Relaxed structures from a DFT study of an O vacancy near the interface of SiO2 on Si0.75Ge0.25(001) strained to Si

They can include metastable forms and reference structures, such as a clean host or a free molecule. Learned potentials proposed many of the starting structures, and made any amorphous part.

A periodic cell (Ge20H6O68Si113, charge +1, net moment 1 μB), relaxed in r2SCAN:
207
Lattice="10.8886 0 0 0 10.8886 0 0.5327 0.1803 30.2467" pbc="T T T"
H 1.952 2.624 0.011
O 2.823 8.225 0.11
O 8.343 2.731 0.224
Si 1.667 7.123 0.534
Si 4.449 4.109 0.604
Si 7.484 7.486 0.649
Si 9.189 9.26 0.616
Si 3.923 9.373 0.569
Si 1.276 1.499 0.661
Si 7.255 1.593 0.734
Si 9.435 3.821 0.822
Si 2.824 5.427 1.792
Si 2.768 0.102 1.879
Si 8.306 5.605 1.893
Si 0.097 8.267 1.879
Si 5.592 8.257 1.874
Si 5.701 2.795 2.054
Si 8.303 10.893 2.08
Si 10.898 2.667 2.213
Si 4.215 6.81 3.188
Si 4.188 1.432 3.266
Si 1.502 4.124 3.293
Si 9.695 6.872 3.302
Si 1.464 9.6 3.278
Si 7.013 4.21 3.354
Si 6.852 9.584 3.363
Si 9.595 1.316 3.521
Si 2.874 8.211 4.599
Ge 5.494 0.059 4.742
Si 2.872 2.795 4.682
Ge 0.133 5.476 4.716
Ge 5.532 5.492 4.709
Si 8.295 8.225 4.679
Si 8.3 2.811 4.772
Ge 0.127 10.846 4.817
Ge 1.52 1.425 6.119
Ge 6.912 1.446 6.139
Si 4.193 4.114 6.117
Si 9.67 4.11 6.146
Ge 1.537 6.88 6.087
Ge 6.946 6.872 6.113
Si 4.155 9.531 6.097
Si 9.609 9.509 6.161
Si 5.539 2.791 7.534
Si 11.015 2.761 7.535
Si 2.865 5.481 7.512
Si 8.303 5.463 7.507
Si 5.54 8.225 7.505
Si 11.006 8.185 7.515
Si 2.846 10.899 7.511
Si 8.283 10.921 7.52
Si 4.182 1.407 8.851
Si 9.634 1.401 8.889
Si 1.517 4.098 8.869
Si 6.949 4.109 8.879
Si 9.654 6.82 8.863
Si 4.203 6.857 8.883
Si 1.479 9.542 8.868
Si 6.915 9.563 8.87
Si 8.293 8.188 10.211
Si 2.878 2.763 10.264
Si 8.295 2.768 10.286
Ge 11.004 5.427 10.264
Ge 5.57 5.463 10.281
Si 2.847 8.221 10.268
Ge 5.523 10.934 10.262
Ge 10.991 10.887 10.283
Si 9.598 9.494 11.636
Ge 1.531 1.391 11.668
Ge 6.889 1.434 11.697
Si 4.22 4.087 11.685
Si 9.656 4.082 11.693
Ge 1.515 6.81 11.668
Ge 6.976 6.851 11.686
Si 4.165 9.585 11.673
Si 10.936 8.122 13.011
Si 5.554 8.25 13
Si 8.222 10.837 12.989
Si 11.036 2.732 13.05
Si 2.911 5.446 13.073
Si 8.332 5.447 13.095
Si 2.855 10.921 13.133
Si 5.533 2.798 13.167
Si 9.605 1.3 14.253
Si 1.425 9.445 14.32
Si 1.556 4.065 14.409
Si 4.27 6.897 14.379
Si 6.88 9.536 14.432
Si 6.977 4.148 14.506
Si 9.646 6.812 14.5
Si 4.181 1.428 14.564
Si 10.893 10.758 15.596
Si 8.373 2.661 15.709
Si 2.812 8.173 15.713
Ge 11.09 5.417 15.819
Si 8.264 8.22 15.816
Ge 5.769 5.747 15.857
Ge 5.576 10.922 15.912
Si 3.019 2.978 15.96
O 1.059 0.901 16.31
Si 10.074 3.627 16.991
Si 4.207 4.604 17.1
Si 1.814 6.583 17.125
Si 3.966 9.617 17.121
Si 9.414 9.757 17.107
Si 7.295 1.168 17.159
Si 0.8 2.009 17.469
O 2.308 2.631 17.455
Ge 6.94 7.178 17.523
O 8.367 10.912 17.65
O 3.026 5.614 17.65
H 3.029 10.55 17.806
H 9.637 4.006 18.345
O 5.011 3.983 18.369
O 1.1 7.225 18.434
O 9.988 8.968 18.424
O 6.79 2.011 18.456
Si 5.349 8.568 18.649
O 11.189 1.212 18.784
Si 6.31 3.403 19.132
O 7.541 4.467 19.156
O 9.591 6.415 19.187
Si 10.629 7.673 19.177
Si 8.017 6.013 19.404
O 5.96 9.85 19.493
O 4.765 7.529 19.784
Si 10.927 1.236 20.381
O 5.843 3.1 20.63
O 11.044 8.131 20.667
O 9.341 1.189 20.764
O 0.693 2.603 20.905
O 4.654 0.771 21.045
O 7.775 6.294 20.996
Si 5.662 10.401 20.999
O 0.703 10.768 20.986
O 3.273 2.959 21.293
Si 4.59 7.648 21.401
Si 4.728 2.325 21.504
Si 10.931 9.429 21.627
O 7.049 10.916 21.623
O 1.609 4.962 21.664
Si 1.79 3.341 21.825
O 3.066 7.253 21.763
O 4.977 9.172 21.816
Si 8.611 0.255 21.885
O 9.349 9.703 21.868
O 5.543 6.626 22.203
Si 7.038 6.063 22.431
Si 2.351 6.061 22.592
O 7.022 4.503 22.89
O 5.246 2.49 23.032
O 0.768 9.14 23.03
O 8.793 0.939 23.335
O 1.503 2.812 23.322
O 3.485 5.224 23.391
O 7.716 6.913 23.631
O 1.364 6.684 23.701
Si 6.242 3.46 23.869
H 1.977 3.194 24.068
Si 0.66 8.044 24.209
O 10.024 7.691 24.526
O 7.24 2.515 24.729
Si 8.119 1.152 24.782
O 5.372 4.34 24.917
Si 3.936 5.073 24.924
Si 8.595 7.138 24.97
O 7.213 10.729 25.145
O 1.339 8.63 25.535
O 2.782 4.114 25.57
O 4.019 6.524 25.627
O 8.752 5.71 25.75
O 9.316 1.318 25.871
O 7.95 8.272 25.948
O 5.438 8.802 25.944
H 2.887 10.596 25.976
Si 6.899 9.492 26.153
O 0.79 2.582 26.482
Si 2.156 9.501 26.621
Si 4.523 7.663 26.667
Si 2.061 3.499 26.881
Si 10.198 2.074 27.005
Si 8.991 5.083 27.229
O 9.4 3.5 27.3
O 3.239 8.45 27.283
O 3.144 2.577 27.646
O 5.261 4.192 27.634
O 6.957 10.144 27.652
O 1.11 10.152 27.691
O 1.655 4.747 27.818
O 5.413 6.864 27.782
O 5.465 1.472 27.881
O 10.187 5.966 27.919
O 7.613 5.307 28.049
Si 4.63 2.814 28.223
Si 6.033 5.462 28.311
Si 10.99 0.222 28.556
Si 6.19 0.249 28.67
Si 0.604 5.515 28.764
O 9.967 10.084 29.35
O 1.392 6.752 29.456
H 7.708 7.388 29.474
O 5.091 10.264 29.487
O 7.243 0.95 29.68
O 0.963 0.902 29.751
O 4.577 3.06 29.827
O 10.97 4.468 29.876
O 5.79 5.386 29.925

A periodic cell (Ge20H6O68Si113), relaxed in r2SCAN:
207
Lattice="10.8886 0 0 0 10.8886 0 0.5327 0.1803 30.2467" pbc="T T T"
H 1.966 2.623 0.037
O 2.834 8.222 0.113
O 8.349 2.733 0.227
Si 4.457 4.111 0.629
Si 1.679 7.122 0.555
Si 9.203 9.26 0.642
Si 3.931 9.37 0.588
Si 1.288 1.498 0.685
Si 7.496 7.491 0.669
Si 7.265 1.595 0.753
Si 9.44 3.821 0.838
Si 2.831 5.427 1.804
Si 2.779 0.099 1.893
Si 8.319 5.606 1.903
Si 0.112 8.265 1.893
Si 5.601 8.26 1.887
Si 5.713 2.796 2.066
Si 8.311 10.896 2.091
Si 10.9 2.667 2.225
Si 4.226 6.809 3.207
Si 4.198 1.433 3.283
Si 1.509 4.123 3.308
Si 9.706 6.872 3.318
Si 1.475 9.599 3.299
Si 7.026 4.211 3.373
Si 6.861 9.587 3.38
Si 9.605 1.312 3.542
Si 2.886 8.211 4.605
Si 2.882 2.797 4.688
Ge 0.143 5.476 4.726
Ge 5.542 5.488 4.717
Si 8.305 8.226 4.684
Ge 5.503 0.058 4.753
Si 8.314 2.81 4.778
Ge 0.137 10.847 4.827
Ge 1.531 1.428 6.133
Si 4.2 4.114 6.132
Ge 1.548 6.883 6.1
Ge 6.957 6.874 6.124
Si 4.163 9.53 6.112
Ge 6.922 1.45 6.152
Si 9.679 4.11 6.161
Si 9.617 9.508 6.174
Si 0.137 2.762 7.538
Si 5.548 2.791 7.537
Si 2.874 5.483 7.514
Si 8.312 5.465 7.508
Si 5.552 8.226 7.507
Si 11.013 8.187 7.516
Si 2.855 10.902 7.513
Si 8.293 10.922 7.522
Si 4.192 1.408 8.861
Si 9.643 1.402 8.896
Si 1.525 4.101 8.878
Si 6.957 4.112 8.886
Si 9.663 6.821 8.871
Si 4.212 6.859 8.891
Si 1.487 9.544 8.875
Si 6.925 9.566 8.878
Si 8.304 8.191 10.209
Si 2.888 2.766 10.26
Si 8.305 2.771 10.282
Ge 11.012 5.428 10.263
Ge 5.578 5.464 10.278
Si 2.857 8.224 10.264
Ge 5.532 10.934 10.261
Ge 10.999 10.888 10.281
Si 9.606 9.497 11.64
Ge 1.54 1.394 11.671
Ge 6.9 1.435 11.7
Si 4.228 4.089 11.688
Si 9.664 4.084 11.697
Ge 1.523 6.814 11.669
Ge 6.985 6.854 11.686
Si 4.174 9.587 11.676
Si 11.045 2.736 13.045
Si 10.946 8.125 13.007
Si 5.563 8.252 12.994
Si 8.233 10.841 12.987
Si 8.341 5.45 13.09
Si 2.92 5.451 13.067
Si 2.864 10.923 13.128
Si 5.542 2.799 13.161
Si 9.618 1.303 14.254
Si 1.432 9.449 14.32
Si 1.565 4.07 14.407
Si 4.279 6.901 14.377
Si 6.887 9.538 14.43
Si 6.985 4.15 14.502
Si 9.653 6.815 14.497
Si 4.189 1.431 14.564
Si 10.901 10.76 15.595
Si 8.38 2.664 15.703
Si 2.82 8.177 15.71
Ge 11.097 5.421 15.814
Si 8.27 8.221 15.811
Ge 5.775 5.746 15.851
Ge 5.584 10.924 15.909
Si 3.026 2.981 15.954
O 1.069 0.888 16.33
Si 10.081 3.629 16.984
Si 4.213 4.606 17.093
Si 1.822 6.585 17.119
Si 3.976 9.619 17.121
Si 9.418 9.759 17.098
Si 7.304 1.171 17.152
Si 0.808 2.014 17.467
O 2.315 2.636 17.454
Ge 6.945 7.179 17.519
O 3.034 5.617 17.652
O 8.375 10.915 17.652
H 3.043 10.548 17.817
H 9.647 4.006 18.34
O 5.016 3.986 18.369
O 1.109 7.224 18.434
O 9.994 8.971 18.422
O 6.799 2.012 18.456
Si 5.358 8.568 18.647
O 11.2 1.233 18.797
Si 6.317 3.405 19.125
O 7.548 4.47 19.162
O 9.598 6.418 19.192
Si 10.636 7.676 19.169
Si 8.021 6.018 19.4
O 5.971 9.847 19.501
O 4.776 7.532 19.792
Si 10.933 1.244 20.389
O 5.85 3.101 20.627
O 11.052 8.135 20.663
O 9.347 1.195 20.775
O 0.696 2.606 20.932
O 7.783 6.295 20.998
Si 5.67 10.401 21.001
O 0.707 10.773 20.991
O 4.662 0.772 21.051
O 3.281 2.96 21.297
Si 4.601 7.65 21.405
Si 4.739 2.327 21.503
Si 10.935 9.43 21.623
O 7.055 10.921 21.632
O 1.619 4.962 21.681
Si 1.803 3.342 21.841
O 3.079 7.254 21.773
O 4.986 9.175 21.825
Si 8.617 0.257 21.892
O 9.353 9.703 21.867
O 5.555 6.631 22.212
Si 7.05 6.066 22.434
Si 2.364 6.063 22.605
O 7.032 4.505 22.895
O 5.255 2.494 23.032
O 0.77 9.141 23.028
O 8.803 0.932 23.344
O 1.529 2.812 23.34
O 3.495 5.226 23.405
O 7.732 6.912 23.635
O 1.375 6.691 23.71
Si 6.252 3.461 23.872
H 2.003 3.198 24.084
Si 0.668 8.052 24.214
O 10.034 7.697 24.537
O 7.249 2.513 24.729
Si 8.13 1.15 24.792
O 5.382 4.338 24.923
Si 3.946 5.072 24.939
Si 8.605 7.139 24.979
O 7.222 10.729 25.155
O 1.352 8.646 25.532
O 2.793 4.114 25.583
O 4.031 6.524 25.637
O 8.764 5.712 25.759
O 9.328 1.322 25.878
O 7.957 8.274 25.953
O 5.446 8.803 25.958
H 2.905 10.6 25.994
Si 6.907 9.495 26.169
O 0.798 2.585 26.496
Si 2.165 9.507 26.633
Si 4.532 7.662 26.682
Si 2.07 3.501 26.899
Si 10.207 2.074 27.023
Si 9.001 5.085 27.241
O 9.405 3.501 27.303
O 3.243 8.448 27.288
O 5.27 4.191 27.644
O 3.155 2.578 27.657
O 6.965 10.149 27.663
O 1.112 10.156 27.693
O 1.666 4.752 27.828
O 5.42 6.862 27.794
O 5.472 1.47 27.894
O 10.2 5.965 27.925
O 7.62 5.311 28.052
Si 4.64 2.814 28.242
Si 6.041 5.46 28.33
Si 11.001 0.223 28.577
Si 6.198 0.25 28.691
Si 0.614 5.515 28.784
O 9.982 10.086 29.368
O 1.4 6.752 29.471
H 7.723 7.396 29.491
O 5.1 10.259 29.498
O 7.253 0.954 29.691
O 0.987 0.911 29.752
O 4.588 3.063 29.84
O 10.974 4.46 29.881
O 5.8 5.383 29.938

A periodic cell (Ge20H6O68Si113, charge +2), relaxed in r2SCAN:
207
Lattice="10.8886 0 0 0 10.8886 0 0.5327 0.1803 30.2467" pbc="T T T"
O 2.751 8.209 0.136
O 8.32 2.657 0.163
O 8.401 8.213 0.318
Si 1.689 7.036 0.638
Si 3.912 9.299 0.634
Si 1.367 1.368 0.735
Si 4.449 4.059 0.657
Si 7.196 7.126 0.661
Si 7.245 1.548 0.757
Si 9.404 3.75 0.779
Si 9.484 9.263 0.899
Si 2.847 5.354 1.849
Si 8.265 5.446 1.948
Si 5.526 8.158 1.947
Si 2.841 0.035 1.981
Si 8.335 0.014 2.123
Si 10.889 2.594 2.149
Si 5.716 2.741 2.091
Si 0.24 8.127 2.126
Si 4.229 1.388 3.341
Si 1.493 4.034 3.299
Si 4.188 6.744 3.293
Si 7.009 4.114 3.449
Si 9.642 6.763 3.365
Si 6.887 9.497 3.358
Si 1.543 9.569 3.43
Si 9.626 1.303 3.572
Si 2.873 2.743 4.715
Ge 0.133 5.384 4.741
Si 2.903 8.15 4.713
Si 8.294 8.164 4.718
Si 8.315 2.749 4.84
Ge 5.538 5.431 4.766
Ge 5.545 10.878 4.761
Ge 0.134 10.822 4.872
Ge 1.518 6.816 6.134
Ge 1.532 1.393 6.176
Ge 6.926 1.381 6.193
Si 4.183 4.065 6.164
Si 9.675 4.058 6.208
Ge 6.945 6.828 6.163
Si 4.198 9.488 6.159
Si 9.609 9.464 6.195
Si 2.862 5.436 7.546
Si 8.31 5.428 7.538
Si 11 8.143 7.539
Si 2.866 10.864 7.537
Si 0.139 2.723 7.58
Si 5.541 2.742 7.554
Si 5.562 8.185 7.555
Si 8.296 10.87 7.56
Si 4.186 1.377 8.888
Si 9.64 1.365 8.924
Si 1.518 4.069 8.914
Si 6.946 4.075 8.901
Si 4.201 6.824 8.915
Si 9.651 6.791 8.899
Si 1.485 9.508 8.885
Si 6.924 9.529 8.918
Si 8.3 8.161 10.24
Si 2.883 2.736 10.286
Si 8.298 2.744 10.296
Ge 5.571 5.434 10.294
Ge 11.004 5.404 10.284
Si 2.85 8.197 10.28
Ge 5.528 10.91 10.282
Ge 11.002 10.856 10.297
Ge 1.527 1.373 11.69
Ge 6.891 1.421 11.71
Si 4.217 4.07 11.702
Si 9.65 4.064 11.71
Ge 1.51 6.798 11.68
Ge 6.971 6.831 11.704
Si 9.598 9.478 11.655
Si 4.16 9.571 11.687
Si 10.935 8.111 13.014
Si 5.555 8.246 12.998
Si 8.226 10.834 12.992
Si 11.028 2.72 13.056
Si 2.905 5.436 13.069
Si 8.331 5.434 13.101
Si 2.854 10.909 13.141
Si 5.535 2.787 13.166
Si 9.596 1.298 14.27
Si 1.409 9.444 14.321
Si 1.542 4.065 14.407
Si 4.258 6.899 14.361
Si 6.875 9.546 14.431
Si 6.973 4.139 14.506
Si 9.641 6.809 14.501
Si 4.179 1.429 14.563
Si 10.889 10.761 15.604
Si 8.362 2.662 15.72
Si 2.8 8.172 15.693
Ge 11.082 5.422 15.819
Ge 5.757 5.75 15.82
Si 8.271 8.241 15.799
Si 3.014 2.984 15.938
Ge 5.577 10.938 15.913
O 1.064 0.894 16.322
Si 10.067 3.633 16.99
Si 4.194 4.62 17.059
Si 1.811 6.59 17.111
Si 3.942 9.634 17.082
Si 9.407 9.772 17.114
Si 7.288 1.181 17.183
Si 0.806 2.028 17.449
O 2.315 2.643 17.446
Ge 6.917 7.197 17.46
O 3.021 5.621 17.644
O 8.36 10.921 17.676
H 3.014 10.552 17.8
O 5.008 3.99 18.321
H 9.638 3.996 18.354
O 1.107 7.242 18.429
O 9.984 8.992 18.447
O 6.797 2.025 18.501
Si 5.321 8.577 18.585
O 11.214 1.254 18.793
Si 6.296 3.441 19.108
O 7.526 4.507 19.171
O 9.59 6.425 19.157
Si 10.631 7.68 19.158
Si 7.998 6.068 19.313
O 5.923 9.858 19.455
O 4.716 7.547 19.728
Si 10.914 1.213 20.365
O 5.77 3.205 20.611
O 9.322 1.113 20.731
O 11.045 8.11 20.671
O 7.711 6.468 20.883
O 0.616 2.566 21.003
Si 5.633 10.396 20.953
O 0.72 10.757 20.962
O 4.713 0.826 21.058
Si 4.511 7.686 21.326
O 3.218 2.9 21.441
Si 4.733 2.374 21.51
O 1.56 4.943 21.65
Si 10.986 9.414 21.615
O 7.053 10.773 21.617
O 3 7.248 21.7
Si 8.601 0.18 21.845
O 4.856 9.214 21.758
Si 1.722 3.329 21.872
O 9.418 9.682 21.961
O 5.478 6.703 22.169
Si 7.012 6.248 22.317
Si 2.327 6.051 22.538
O 7.068 4.7 22.827
O 5.335 2.586 23.016
O 0.9 9.151 22.997
O 8.706 0.932 23.287
O 3.478 5.212 23.325
O 1.385 2.929 23.424
O 7.689 7.179 23.471
O 1.386 6.664 23.705
Si 6.295 3.642 23.776
H 2.042 3.217 24.067
Si 0.727 8.06 24.164
O 10.066 7.776 24.422
O 7.377 2.773 24.631
Si 8.017 1.301 24.668
Si 3.98 5.16 24.841
Si 8.55 7.488 24.787
O 5.426 4.463 24.87
O 6.996 0.19 25.228
O 4.071 6.63 25.487
O 1.374 8.598 25.542
O 2.86 4.224 25.588
O 9.351 1.491 25.707
O 8.032 8.746 25.665
O 8.494 6.192 25.767
O 5.458 8.868 25.955
Si 6.835 9.716 26.119
Si 10.18 2.724 26.19
O 0.846 2.672 26.376
H 2.585 10.62 26.477
Si 4.602 7.651 26.62
O 9.444 3.986 26.691
Si 2.1 9.275 26.8
Si 2.109 3.654 26.878
Si 8.905 5.491 27.131
O 3.301 8.319 27.321
O 5.282 4.111 27.634
O 3.072 2.673 27.692
O 1.517 4.869 27.731
O 5.475 6.786 27.684
O 6.943 10.2 27.663
O 5.327 1.397 27.935
O 10.136 6.201 27.911
O 7.621 5.242 28.048
O 0.992 9.433 28.032
Si 4.584 2.787 28.274
Si 6.028 5.396 28.309
Si 6.123 0.216 28.73
Si 11.393 5.596 28.772
Si 11.379 10.125 29.375
H 7.304 7.056 29.532
O 5.076 10.16 29.521
O 1.33 6.729 29.566
O 7.186 0.924 29.708
O 10.796 4.449 29.724
O 1.27 0.563 29.752
O 4.538 3.03 29.866
O 5.742 5.324 29.907
H 2.455 2.648 30.195

A periodic cell (Ge20H6O68Si113, charge +2), relaxed in r2SCAN:
207
Lattice="10.8886 0 0 0 10.8886 0 0.5327 0.1803 30.2467" pbc="T T T"
O 2.818 8.216 0.12
O 8.342 2.719 0.235
Si 1.66 7.114 0.528
Si 4.445 4.098 0.596
Si 7.475 7.47 0.644
Si 9.178 9.248 0.603
Si 3.919 9.365 0.565
Si 1.267 1.485 0.653
Si 7.251 1.583 0.728
Si 9.438 3.811 0.821
Si 2.822 5.419 1.798
Si 2.764 0.095 1.882
Si 8.301 5.595 1.897
Si 5.589 8.246 1.876
Si 0.087 8.262 1.881
Si 5.695 2.785 2.057
Si 8.301 10.88 2.083
Si 10.903 2.66 2.216
Si 4.21 6.803 3.186
Si 4.183 1.423 3.265
Si 1.501 4.118 3.294
Si 9.691 6.865 3.301
Si 1.459 9.592 3.273
Si 7.007 4.2 3.351
Si 6.849 9.575 3.362
Si 9.592 1.31 3.514
Si 2.869 8.203 4.608
Ge 5.491 0.052 4.747
Si 2.869 2.787 4.691
Ge 0.13 5.471 4.722
Ge 5.53 5.488 4.714
Si 8.292 8.217 4.689
Si 8.295 2.803 4.779
Ge 0.123 10.838 4.821
Ge 1.515 1.416 6.121
Ge 6.909 1.435 6.142
Si 4.193 4.108 6.117
Si 9.668 4.103 6.146
Ge 1.533 6.87 6.091
Ge 6.943 6.863 6.117
Si 4.153 9.524 6.099
Si 9.608 9.502 6.164
Si 5.538 2.786 7.545
Si 11.011 2.754 7.547
Si 2.864 5.473 7.523
Si 8.302 5.455 7.519
Si 5.536 8.218 7.517
Si 11.005 8.178 7.527
Si 2.844 10.892 7.523
Si 8.281 10.914 7.532
Si 4.18 1.401 8.857
Si 9.632 1.393 8.896
Si 1.517 4.089 8.875
Si 6.949 4.101 8.886
Si 4.201 6.848 8.891
Si 9.652 6.813 8.87
Si 1.48 9.534 8.876
Si 6.914 9.554 8.877
Si 8.291 8.179 10.229
Si 2.877 2.755 10.282
Si 8.293 2.76 10.304
Ge 11.005 5.421 10.28
Ge 5.57 5.457 10.297
Si 2.845 8.211 10.287
Ge 5.522 10.927 10.277
Ge 10.991 10.881 10.298
Si 9.598 9.486 11.647
Ge 1.53 1.381 11.68
Ge 6.886 1.427 11.709
Si 4.221 4.079 11.696
Si 9.656 4.075 11.704
Ge 1.515 6.8 11.683
Ge 6.976 6.842 11.7
Si 4.166 9.577 11.683
Si 10.935 8.114 13.032
Si 5.553 8.242 13.023
Si 8.221 10.828 13.006
Si 11.036 2.724 13.072
Si 2.912 5.436 13.095
Si 8.333 5.438 13.117
Si 5.533 2.791 13.188
Si 2.856 10.912 13.153
Si 9.603 1.292 14.267
Si 1.428 9.436 14.335
Si 1.557 4.054 14.427
Si 4.269 6.887 14.397
Si 6.882 9.528 14.45
Si 6.978 4.139 14.524
Si 9.646 6.802 14.518
Si 4.18 1.419 14.578
Si 10.893 10.75 15.616
Si 8.377 2.652 15.732
Si 2.812 8.164 15.734
Ge 11.092 5.407 15.844
Si 8.264 8.211 15.841
Ge 5.771 5.741 15.88
Ge 5.578 10.914 15.932
Si 3.021 2.969 15.986
O 1.057 0.905 16.31
Si 10.075 3.618 17.016
Si 4.21 4.596 17.125
Si 3.967 9.61 17.136
Si 9.418 9.748 17.132
Si 7.296 1.16 17.182
Si 1.815 6.575 17.151
Si 0.801 1.995 17.49
O 2.309 2.618 17.473
Ge 6.943 7.167 17.545
O 3.028 5.605 17.667
O 8.367 10.901 17.665
H 3.026 10.544 17.815
O 5.016 3.975 18.387
H 9.637 3.999 18.368
O 9.991 8.957 18.443
O 6.79 2.003 18.473
O 1.101 7.217 18.454
Si 5.347 8.56 18.669
O 11.187 1.183 18.79
Si 6.313 3.393 19.156
O 7.545 4.457 19.17
O 9.593 6.406 19.2
Si 10.631 7.664 19.204
Si 8.022 6 19.429
O 5.956 9.844 19.503
O 4.757 7.519 19.792
Si 10.928 1.221 20.393
O 5.844 3.088 20.65
O 11.044 8.122 20.691
O 9.341 1.176 20.77
O 0.695 2.595 20.894
O 7.776 6.286 21.013
Si 5.66 10.391 21.015
O 0.707 10.757 21.002
O 4.654 0.761 21.06
O 3.272 2.95 21.298
Si 4.582 7.635 21.413
Si 4.724 2.314 21.521
O 7.051 10.902 21.632
O 1.604 4.952 21.665
Si 10.934 9.422 21.651
Si 1.787 3.331 21.825
O 3.058 7.245 21.771
O 4.977 9.158 21.826
Si 8.611 0.247 21.897
O 9.353 9.697 21.889
O 5.535 6.607 22.204
Si 7.029 6.05 22.446
Si 2.344 6.049 22.598
O 7.019 4.489 22.9
O 5.238 2.48 23.049
O 0.773 9.133 23.052
O 8.786 0.941 23.341
O 1.492 2.798 23.318
O 3.479 5.212 23.395
O 7.695 6.904 23.647
O 1.358 6.669 23.71
Si 6.237 3.45 23.883
H 1.974 3.172 24.064
Si 0.653 8.027 24.221
O 10.013 7.676 24.522
O 7.231 2.506 24.748
Si 8.112 1.143 24.789
O 5.369 4.338 24.928
Si 3.93 5.065 24.928
Si 8.588 7.125 24.977
O 7.211 10.716 25.148
O 2.78 4.101 25.575
O 4.008 6.514 25.634
O 1.32 8.6 25.56
O 8.746 5.696 25.756
O 9.308 1.305 25.881
O 5.435 8.791 25.947
O 7.95 8.258 25.961
H 2.869 10.579 25.965
Si 6.897 9.479 26.153
O 0.784 2.571 26.486
Si 2.149 9.486 26.625
Si 4.518 7.654 26.668
Si 2.056 3.487 26.88
Si 10.193 2.065 27.006
Si 8.983 5.07 27.232
O 9.396 3.488 27.314
O 3.239 8.445 27.292
O 5.25 4.182 27.642
O 3.134 2.563 27.654
O 1.113 10.144 27.705
O 6.953 10.132 27.655
O 1.652 4.734 27.822
O 5.408 6.856 27.788
O 5.461 1.464 27.885
O 10.177 5.955 27.928
O 7.607 5.293 28.058
Si 4.62 2.802 28.223
Si 6.027 5.453 28.309
Si 10.98 0.208 28.553
Si 6.186 0.239 28.665
Si 0.601 5.505 28.759
O 9.949 10.065 29.341
O 1.388 6.743 29.457
H 7.696 7.37 29.471
O 5.089 10.258 29.492
O 7.239 0.939 29.683
O 0.93 0.872 29.781
O 4.567 3.047 29.832
O 10.974 4.464 29.885
O 5.784 5.378 29.928
H 2.472 2.781 30.232
